Relaxed structures from a DFT study of antisite disorder in NiSi2 (Fm-3m); long-range order parameter 0.50, where 1 is ordered and 0 random

They can include metastable forms, forms that only their symmetry keeps from distorting, and reference structures, such as a clean host or a free molecule. Many lattices were held, and may come from another functional. Learned potentials proposed many of the starting structures, and made any amorphous part.

A periodic cell (69 Ni and 138 Si atoms), relaxed in PBEsol with the lattice free:
207
Lattice="8.1034 8.0265 -5.2978 -11.3534 8.6409 -2.5471 -0.3306 8.3823 13.2841" pbc="T T T"
Si -1.855 15.208 -6.702
Si -4.624 15.452 -6.561
Ni -3.229 14.1 -5.398
Ni -0.642 10.844 -5.15
Si 0.428 12.518 -4.105
Si 6.82 9.322 -4.043
Si -4.628 15.31 -4.002
Si 4.042 6.823 -3.94
Si -4.723 9.613 -3.881
Ni -1.989 12.571 -3.871
Si -4.341 12.778 -3.907
Si -1.816 9.419 -3.8
Si 0.712 9.747 -3.772
Ni 3.989 12.091 -3.822
Si -7.498 12.68 -3.8
Si 4.039 9.719 -3.698
Si -2 15.122 -3.744
Ni -5.938 13.968 -2.765
Ni -0.332 14.112 -2.757
Si 2.198 11.229 -2.67
Ni -8.842 11.256 -2.702
Ni 2.438 5.602 -2.607
Ni 5.388 8.156 -2.566
Si -3.2 11.156 -2.523
Ni -5.953 8.441 -2.405
Ni -0.347 8.376 -2.309
Si -3.381 16.428 -2.195
Si -6.37 6.259 -1.957
Si -7.101 10.257 -1.596
Si 1.184 4.062 -1.368
Si 3.62 12.727 -1.441
Si 0.793 12.799 -1.379
Si -1.45 4.048 -1.347
Si -1.777 6.867 -1.297
Si -9.659 9.654 -1.319
Si 0.783 15.428 -1.254
Si -5.187 18.171 -1.346
Si 3.911 6.754 -1.172
Ni -4.311 6.947 -1.202
Si 1.058 6.865 -1.225
Si 6.771 9.316 -1.163
Si 3.897 9.369 -1.209
Si -1.766 9.794 -1.194
Ni -1.6 12.382 -1.182
Ni -7.36 12.578 -1.198
Si -4.97 12.601 -1.223
Si -5.287 15.44 -1.182
Ni -1.684 15.362 -1.15
Si -1.721 17.869 -1.174
Si -4.426 9.395 -1.06
Si 1.189 9.55 -1.103
Si -4.214 4.08 -1.045
Si -7.744 7.982 -0.9
Si 5.049 11.224 -0.276
Si -3.287 14.024 -0.34
Ni 2.332 13.994 -0.056
Si -3.444 19.272 -0.106
Ni -2.675 2.642 0.029
Ni 2.508 8.13 0.02
Ni -0.141 5.345 0.069
Ni -5.758 11.021 0.106
Ni -2.784 8.376 0.246
Si -0.197 11.099 0.155
Ni -6.263 16.935 0.194
Si -5.543 5.488 0.342
Si -8.642 13.72 0.297
Ni -0.26 16.794 0.267
Si -1.889 12.749 1.143
Si 1.379 3.971 1.19
Si -1.331 6.9 1.227
Si -9.765 9.553 1.177
Si -7.366 9.946 1.232
Ni 3.895 9.936 1.214
Si 3.932 15.19 1.23
Si -7.079 7.342 1.319
Ni -4.775 7.36 1.33
Si 3.675 12.468 1.261
Si -1.681 15.318 1.267
Si -4.837 15.367 1.281
Si -1.733 4.262 1.402
Ni 3.77 6.531 1.419
Si 1.375 6.659 1.363
Si -4.41 9.67 1.367
Si 1.089 12.66 1.359
Ni -4.584 12.979 1.377
Si 1.073 15.287 1.395
Si -7.596 15.645 1.398
Si -1.77 18.066 1.405
Si -1.913 20.656 1.421
Si -4.974 18.272 1.49
Si -1.38 9.544 1.555
Si -6.961 12.478 1.577
Si 1.081 18.019 1.575
Si 1.48 9.332 1.654
Si -10.184 12.783 1.988
Si -3.252 6.035 2.288
Ni 5.141 13.641 2.548
Ni -8.778 11.14 2.598
Ni 2.319 11.218 2.577
Si -3.3 11.463 2.574
Ni -0.396 13.857 2.641
Ni -3.15 22.117 2.593
Si 0.172 2.581 2.732
Ni -0.022 7.921 2.679
Ni -6.091 8.851 2.739
Ni -6.22 14.373 2.724
Si -3.305 16.708 2.655
Ni 2.431 16.523 2.812
Ni -0.475 19.41 2.797
Si -4.673 7.388 3.746
Si 3.624 9.735 3.721
Si -1.3 4.194 3.804
Si -4.962 12.811 3.826
Si 3.958 15.101 3.822
Si -1.398 9.575 3.92
Si 0.946 12.273 3.946
Si 3.761 12.392 3.874
Si -1.711 15.282 3.948
Ni 1.124 9.589 4.039
Si -4.586 10 4.018
Si -1.663 12.445 4.017
Si 0.883 15.264 4.05
Si -7.483 15.633 4.036
Si -1.684 6.965 4.102
Si -7.235 10.231 4.102
Ni -7.276 12.561 4.109
Si -4.865 15.565 4.146
Si 0.877 17.958 4.097
Si -4.888 18.446 4.05
Si -2.071 20.784 4.119
Ni -4.845 20.949 4.12
Si 1.198 6.768 4.194
Si 6.344 12.492 4.23
Ni 6.31 15.027 4.239
Si -1.866 18.105 4.152
Si -7.473 18.399 4.242
Ni -10.242 12.818 4.307
Si 3.532 17.85 4.305
Ni -3.175 8.571 4.973
Ni 4.956 10.954 5.202
Ni -0.385 5.547 5.296
Ni -0.377 11.09 5.305
Si -8.601 14.009 5.297
Si -3.248 13.975 5.277
Si 2.465 13.895 5.404
Ni -0.537 16.641 5.438
Ni -3.318 19.382 5.419
Si 2.371 8.52 5.528
Ni -5.684 11.283 5.53
Ni -6.189 16.944 5.458
Ni 2.162 19.239 5.487
Ni -0.851 22.116 5.541
Si 5.05 16.165 5.741
Si -0.016 8.898 6.009
Ni -1.744 7.31 6.427
Si -4.701 21.08 6.382
Si -4.326 9.764 6.613
Si -1.732 12.3 6.608
Si 0.872 12.466 6.623
Si 4.11 12.485 6.623
Si 6.787 14.625 6.554
Si -10.059 15.549 6.605
Ni 1.329 6.805 6.657
Si -7.172 12.611 6.654
Si 0.886 15.327 6.712
Si -4.816 15.428 6.691
Si -2.103 17.93 6.709
Ni -1.968 9.868 6.839
Si 3.53 17.855 6.798
Si -4.717 18.169 6.779
Si 0.59 18.22 6.832
Si -4.512 12.638 6.91
Si -7.457 18.184 6.912
Ni 0.717 20.698 6.882
Si -2.014 15.374 6.978
Si -7.417 15.486 6.985
Ni 3.242 15.473 6.97
Si -2.091 20.822 6.951
Si -0.614 5.73 7.616
Ni -0.488 13.854 7.823
Si 2.377 11.155 8.002
Ni 5.044 13.93 8.01
Ni -8.956 16.953 7.983
Si -6.124 19.87 8.009
Ni -0.182 8.17 8.077
Ni -5.939 13.985 8.059
Ni -3.594 16.702 8.11
Si -3.059 11.123 8.318
Si 2.029 16.765 8.404
Si -1.572 9.407 9.23
Si 1.004 9.646 9.26
Si 0.822 12.653 9.311
Ni -7.537 15.353 9.287
Ni -7.356 18.472 9.3
Si 3.605 12.705 9.393
Si -1.816 12.833 9.419
Ni -1.948 15.279 9.374
Si -10.014 15.49 9.359
Si -4.749 12.644 9.472
Si 0.392 15.27 9.496
Si -7.408 12.822 9.598
Si -4.645 15.307 9.672
Ni -0.409 11.11 10.501
Ni -11.591 16.955 10.602
Ni -3.306 13.728 10.822
Si 1.065 9.667 11.764
Si -1.602 9.804 11.974

A periodic cell (69 Ni and 138 Si atoms), relaxed in PBEsol with the lattice free:
207
Lattice="-2.9182 -13.2851 -0.0133 -11.07 2.529 -8.2455 5.5416 -2.6101 -13.7791" pbc="T T T"
Si -6.865 -4.187 -20.617
Si -6.587 -6.698 -20.543
Si -7.404 -11.695 -20.437
Si -7.055 -9.361 -20.397
Si -5.712 -13.109 -19.704
Ni -5.304 -2.87 -19.248
Ni -5.559 -8.268 -19.131
Ni -2.659 -5.315 -19.136
Ni -8.658 -10.38 -19.007
Ni -4.381 -11.82 -18.482
Ni -7.066 -12.082 -18.102
Si -4.129 -6.778 -18.09
Si -6.768 -4.197 -18.023
Si -6.761 -1.503 -17.971
Si -4.08 -1.23 -18.021
Si -1.485 -1.136 -18.012
Si -4.012 -9.567 -17.909
Si -6.91 -6.873 -17.896
Si -1.336 -3.99 -17.92
Si -9.677 -11.967 -17.759
Si -6.809 -9.671 -17.687
Si -4.086 -4.137 -17.723
Si -1.472 -6.78 -17.627
Ni -1.342 -12.76 -16.922
Ni -5.52 -5.562 -16.669
Si -3.563 -12.61 -16.617
Ni -5.369 -10.957 -16.534
Si -0.477 -10.696 -16.53
Ni -3.037 -8.079 -16.503
Ni -0.004 -5.17 -16.533
Ni -5.547 -0.173 -16.53
Si -8.181 -2.824 -16.445
Si -8.392 -8.147 -16.268
Si -2.534 -2.721 -16.273
Si -6.971 -11.967 -15.342
Si 0.953 -6.871 -15.34
Ni -4.161 -3.96 -15.307
Si -1.34 -14.47 -15.221
Si -9.723 -11.885 -15.193
Si -4.426 -9.407 -15.237
Si 1.323 -9.436 -15.211
Ni -6.757 -9.313 -15.24
Ni -1.395 -6.719 -15.224
Si -6.563 -4.15 -15.185
Si 1.359 -3.935 -15.164
Ni -9.995 -9.238 -15.109
Si -6.649 -6.865 -15.147
Si -3.987 -6.525 -15.147
Si -4.289 -1.488 -15.104
Si -6.877 -1.323 -15.09
Si 1.09 -14.578 -15.019
Si -1.624 -9.074 -15.031
Si -1.216 -1.069 -15.021
Si 1.271 -11.918 -14.868
Si -10.078 -6.787 -14.872
Si -1.769 -11.927 -14.823
Si -1.213 -4.234 -14.754
Ni -4.135 -11.902 -14.633
Ni -8.181 -5.356 -14.179
Ni -5.834 -13.451 -13.858
Ni -8.297 -10.72 -13.898
Ni 0.224 -2.394 -13.858
Si 3.013 -10.466 -13.786
Ni 0.049 -8.246 -13.758
Si 2.434 -5.673 -13.801
Ni -8.137 0.024 -13.787
Ni -5.285 -7.941 -13.665
Ni -2.775 -5.363 -13.696
Ni -5.635 -2.723 -13.68
Ni -0.186 -13.056 -13.5
Si -3.091 -10.385 -13.382
Si 4.629 -4.415 -13.031
Si -9.638 -1.532 -12.861
Si -6.907 -9.292 -12.824
Si -9.562 -4.283 -12.672
Si -9.664 -11.901 -12.603
Si -6.835 -11.917 -12.597
Si -9.55 -9.21 -12.628
Si -6.945 -6.658 -12.593
Ni -9.321 -6.672 -12.502
Si -4.062 -4.023 -12.541
Si 1.073 -4.005 -12.477
Si -7.1 -1.53 -12.471
Si -4.155 -1.44 -12.525
Si -1.473 -1.394 -12.488
Si -6.968 -4.124 -12.432
Ni -1.24 -3.851 -12.408
Si -9.334 1.443 -12.422
Si -1.52 -14.51 -12.257
Si 1.017 -6.781 -12.25
Si -3.898 -6.701 -12.344
Si 1.281 -9.33 -12.207
Si -1.379 -9.013 -12.19
Ni -1.323 -6.648 -12.192
Si 1.143 -14.342 -12.127
Ni -4.397 -11.917 -12.136
Si -1.588 -11.79 -12.105
Si 1.154 -11.709 -12.149
Si -4.447 -9.241 -11.827
Si -11.173 -5.785 -11.678
Si 3.216 -3.196 -11.662
Ni -5.53 -5.444 -11.256
Ni -8.541 -2.862 -11.239
Ni -10.867 -10.626 -11.128
Ni -7.971 -8.154 -11.101
Si -5.592 -0.156 -11.119
Ni -6.127 -10.503 -10.986
Ni 2.802 -8.035 -11.002
Ni -2.898 -2.578 -11.01
Si -3.114 -13.261 -10.851
Ni -2.792 -7.994 -10.778
Ni 0.264 -5.224 -10.77
Ni -0.319 -10.492 -10.687
Si -12.354 -9.264 -10.07
Si -9.534 -6.752 -10.139
Si -10.269 -3.954 -10.132
Si -1.462 -4.039 -10.069
Si -9.604 -9.237 -9.957
Si -4.39 -4.041 -9.945
Si -7.173 -1.678 -9.851
Si 1.849 -1.467 -9.806
Si -9.436 1.255 -9.842
Si -4.396 -6.832 -9.714
Si -1.237 -6.696 -9.744
Si -6.94 -6.456 -9.739
Si -6.903 1.235 -9.662
Si -7.158 -11.973 -9.637
Si -4.531 -11.599 -9.641
Si 1.326 -9.264 -9.568
Si 1.444 -6.734 -9.602
Ni -6.824 -4.024 -9.564
Si -9.705 -1.526 -9.645
Si -4.125 -1.322 -9.598
Ni -4.41 -9.263 -9.462
Si 1.451 -3.827 -9.463
Si -1.584 -1.361 -9.509
Si -1.625 -11.935 -9.395
Si -6.788 -9.115 -9.391
Si 0.986 -11.864 -9.305
Si -1.791 -9.214 -9.113
Si -8.724 -4.983 -8.73
Si -11.039 -7.834 -8.458
Si -2.869 -5.315 -8.503
Si -13.68 -10.52 -8.416
Ni -11.206 -2.724 -8.406
Ni -8.242 -0.211 -8.355
Ni 0.027 -7.949 -8.261
Si -5.581 -2.682 -8.25
Ni -0.316 -13.377 -8.186
Si -8.556 -10.468 -8.238
Ni -2.917 0.095 -8.207
Ni -5.788 -7.604 -8.135
Si -0.343 -2.899 -8.068
Ni -3.03 -10.795 -8.044
Ni -7.049 -9.37 -7.001
Si -4.56 -9.313 -7.027
Ni -1.759 -6.608 -6.982
Ni 1.439 -4.003 -6.998
Si -9.622 0.977 -6.983
Si -6.92 1.175 -7.007
Si -4.246 -6.565 -6.903
Si 1.128 -6.517 -6.906
Si -7.238 -4.065 -6.944
Si -9.655 -1.714 -6.933
Si 1.423 -1.564 -6.936
Si -4.472 -11.956 -6.813
Si -7.082 -11.813 -6.773
Ni -1.507 -9.22 -6.773
Si -9.354 -8.772 -6.763
Si -9.495 -6.366 -6.822
Ni -9.697 -4.08 -6.802
Si -4.241 -3.996 -6.797
Si -6.969 -1.373 -6.752
Si -1.667 -1.297 -6.827
Si -1.297 -11.606 -6.656
Si -1.595 -4.296 -6.659
Si -4.228 -1.24 -6.749
Si -7.127 -6.899 -6.501
Si -2.882 -13.348 -5.602
Ni -3.322 -8.045 -5.589
Ni -5.744 -5.17 -5.624
Ni -0.153 -5.465 -5.399
Ni -2.894 -2.705 -5.446
Ni -5.595 0.099 -5.444
Ni -5.687 -10.706 -5.34
Ni -0.155 -10.455 -5.084
Si -7.609 -8.857 -4.837
Si -1.795 -6.811 -4.469
Si -4.677 -6.73 -4.3
Ni -1.786 -12.061 -4.151
Ni -7.083 -6.7 -4.215
Si -4.384 -4.002 -4.173
Si -1.463 -1.448 -4.184
Si -6.97 -12.138 -4.109
Si -4.311 -9.396 -4.08
Ni -1.942 -9.272 -4.094
Si -1.633 -4.215 -4.094
Si -4.201 -1.351 -4.069
Si -4.218 -11.984 -3.994
Si 0.247 -2.719 -3.054
Ni -3.214 -5.545 -3.009
Ni -2.653 -0.192 -2.69
Ni -3.153 -10.632 -2.505
Ni -1.431 -6.901 -1.881
Si -1.552 -9.238 -1.731
Si -1.714 -4.443 -1.602
Si -1.513 -1.857 -1.548

A periodic cell (69 Ni and 138 Si atoms), relaxed in PBEsol with the lattice free:
207
Lattice="-2.9212 -13.2939 -0.0081 -11.0618 2.5297 -8.2729 5.5245 -2.6014 -13.8046" pbc="T T T"
Si -4.139 -1.623 -20.795
Si -6.906 -4.197 -20.661
Si -6.611 -6.709 -20.575
Si -7.376 -11.702 -20.443
Si -7.062 -9.373 -20.426
Si -5.734 -13.165 -19.677
Ni -5.354 -2.872 -19.289
Ni -5.567 -8.272 -19.167
Ni -2.681 -5.297 -19.206
Ni -8.663 -10.392 -19.025
Ni -4.399 -11.816 -18.52
Si -4.134 -6.769 -18.15
Ni -7.071 -12.086 -18.099
Si -4.013 -9.561 -17.955
Si -6.783 -4.209 -18.044
Si -1.345 -3.982 -17.985
Si -6.769 -1.498 -17.989
Si -4.105 -1.25 -18.029
Si -1.45 -1.153 -18.035
Si -6.913 -6.878 -17.922
Si -9.716 -11.978 -17.795
Si -4.097 -4.124 -17.771
Si -6.81 -9.677 -17.712
Si -1.481 -6.756 -17.689
Ni -1.324 -12.731 -16.971
Si -3.55 -12.605 -16.666
Ni -5.509 -5.565 -16.704
Ni -5.359 -10.959 -16.562
Ni -3.037 -8.057 -16.562
Ni -0.007 -5.153 -16.602
Ni -5.567 -0.159 -16.552
Si -0.503 -10.657 -16.535
Si -8.169 -2.842 -16.455
Si -8.392 -8.15 -16.284
Si -2.545 -2.699 -16.335
Si -6.976 -11.961 -15.373
Si 0.938 -6.862 -15.403
Si -4.411 -9.393 -15.287
Ni -6.748 -9.317 -15.271
Ni -1.395 -6.693 -15.286
Ni -4.151 -3.951 -15.338
Si -1.35 -14.465 -15.247
Si -9.751 -11.876 -15.221
Si 1.34 -9.425 -15.242
Si -6.631 -6.873 -15.173
Si -3.981 -6.524 -15.183
Si -6.542 -4.16 -15.202
Si 1.35 -3.924 -15.221
Ni -10.015 -9.241 -15.137
Si -1.625 -9.018 -15.063
Si -4.287 -1.474 -15.129
Si -6.885 -1.314 -15.112
Si -1.213 -1.053 -15.059
Si 1.084 -14.581 -15.03
Si -1.755 -11.958 -14.85
Si 1.254 -11.913 -14.875
Si -10.072 -6.79 -14.9
Si -1.221 -4.229 -14.805
Ni -4.111 -11.908 -14.67
Ni -8.157 -5.37 -14.192
Ni -5.826 -13.442 -13.88
Ni -8.312 -10.717 -13.929
Si 2.413 -5.667 -13.858
Ni 0.215 -2.401 -13.899
Si 2.997 -10.484 -13.794
Ni 0.063 -8.22 -13.785
Ni -8.154 0.03 -13.819
Ni -5.261 -7.951 -13.692
Ni -2.77 -5.366 -13.728
Ni -5.635 -2.71 -13.705
Ni -0.176 -13.071 -13.502
Si -3.063 -10.369 -13.441
Si 4.527 -4.402 -12.989
Si -6.907 -9.287 -12.876
Si -9.648 -1.539 -12.907
Si -9.558 -4.298 -12.701
Si -9.68 -11.903 -12.629
Si -6.852 -11.914 -12.62
Si -9.576 -9.219 -12.65
Si -6.925 -6.671 -12.611
Si -4.06 -4.018 -12.579
Ni -9.3 -6.696 -12.523
Si 1.053 -4.019 -12.51
Si -7.115 -1.524 -12.497
Si -4.161 -1.416 -12.548
Si -1.471 -1.408 -12.528
Si -3.887 -6.703 -12.362
Si -6.963 -4.119 -12.449
Ni -1.25 -3.86 -12.442
Si -9.353 1.432 -12.442
Si -1.539 -14.52 -12.275
Si 1.032 -6.775 -12.26
Si 1.171 -14.352 -12.152
Ni -4.42 -11.825 -12.168
Si 1.155 -11.714 -12.15
Si 1.267 -9.329 -12.22
Si -1.373 -9.001 -12.221
Ni -1.324 -6.636 -12.196
Si -1.577 -11.775 -12.134
Si -4.441 -9.268 -11.851
Si -11.166 -5.809 -11.717
Si 3.15 -3.14 -11.609
Ni -5.523 -5.442 -11.28
Ni -8.559 -2.863 -11.269
Ni -10.891 -10.637 -11.145
Ni -7.955 -8.192 -11.126
Si -5.613 -0.147 -11.135
Ni -6.18 -10.467 -11.009
Ni 2.783 -8.04 -11.004
Ni -2.9 -2.571 -11.049
Si -3.15 -13.221 -10.917
Ni -2.793 -8.007 -10.797
Ni 0.265 -5.23 -10.78
Ni -0.326 -10.483 -10.701
Si -9.519 -6.775 -10.17
Si -10.298 -3.962 -10.173
Si -12.37 -9.29 -10.062
Si -1.477 -4.048 -10.11
Si -9.598 -9.265 -9.977
Si -4.391 -4.029 -9.974
Si -7.201 -1.671 -9.876
Si -9.493 1.245 -9.879
Si -6.942 -6.454 -9.769
Si 1.768 -1.45 -9.802
Si -7.159 -11.983 -9.658
Si -4.553 -11.578 -9.673
Si -4.393 -6.828 -9.735
Si -1.248 -6.7 -9.748
Si -9.735 -1.541 -9.671
Si -6.948 1.221 -9.681
Si 1.32 -9.27 -9.567
Si 1.435 -6.736 -9.599
Ni -6.833 -4.021 -9.593
Si -1.569 -1.354 -9.561
Si -4.117 -1.31 -9.633
Ni -4.42 -9.254 -9.48
Si 1.503 -3.847 -9.496
Si -1.647 -11.931 -9.425
Si -6.795 -9.109 -9.382
Si 0.971 -11.86 -9.307
Si -1.801 -9.209 -9.114
Si -8.742 -4.977 -8.773
Si -11.019 -7.852 -8.48
Si -2.88 -5.301 -8.52
Si -13.687 -10.535 -8.389
Ni -11.233 -2.742 -8.427
Ni -8.302 -0.211 -8.38
Si -8.56 -10.505 -8.255
Ni 0.016 -7.955 -8.261
Si -5.588 -2.659 -8.292
Ni -0.349 -13.371 -8.199
Ni -5.795 -7.587 -8.15
Ni -2.89 0.096 -8.244
Ni -3.046 -10.791 -8.062
Si -0.323 -2.905 -8.141
Si -4.575 -9.308 -7.052
Ni -7.057 -9.376 -7.025
Ni -1.793 -6.613 -7.001
Si -7.247 -4.063 -6.992
Ni 1.426 -4.006 -7.015
Si -9.684 -1.718 -6.96
Si 1.403 -1.564 -6.954
Si -6.942 1.163 -7.035
Si -4.248 -6.566 -6.91
Si 1.154 -6.552 -6.909
Si -9.517 -6.381 -6.869
Si -1.626 -1.305 -6.868
Si -4.466 -11.966 -6.824
Si -7.064 -11.826 -6.798
Ni -1.534 -9.213 -6.767
Si -9.359 -8.803 -6.778
Ni -9.708 -4.088 -6.832
Si -4.235 -3.976 -6.83
Si -6.979 -1.367 -6.796
Si -4.197 -1.246 -6.789
Si -1.319 -11.593 -6.661
Si -1.561 -4.294 -6.699
Si -7.144 -6.893 -6.527
Ni -5.748 -5.151 -5.662
Si -2.879 -13.346 -5.602
Ni -3.361 -8.062 -5.58
Ni -2.858 -2.708 -5.481
Ni -5.573 0.087 -5.49
Ni -5.681 -10.704 -5.363
Ni -0.151 -5.495 -5.43
Ni -0.175 -10.441 -5.079
Si -7.605 -8.853 -4.858
Si -1.801 -6.833 -4.5
Si -4.696 -6.714 -4.317
Ni -7.08 -6.694 -4.246
Si -4.368 -3.996 -4.211
Si -1.457 -1.434 -4.198
Si -6.974 -12.137 -4.127
Ni -1.791 -12.061 -4.141
Ni -1.967 -9.259 -4.075
Si -1.624 -4.237 -4.132
Si -4.172 -1.346 -4.103
Si -4.214 -11.977 -4.002
Si -4.342 -9.402 -4.046
Si 0.204 -2.759 -3.067
Ni -3.208 -5.541 -3.037
Ni -2.642 -0.17 -2.701
Ni -3.155 -10.641 -2.489
Ni -1.469 -6.918 -1.882
Si -1.545 -9.255 -1.724
Si -1.705 -4.434 -1.626
Si -1.485 -1.807 -1.524
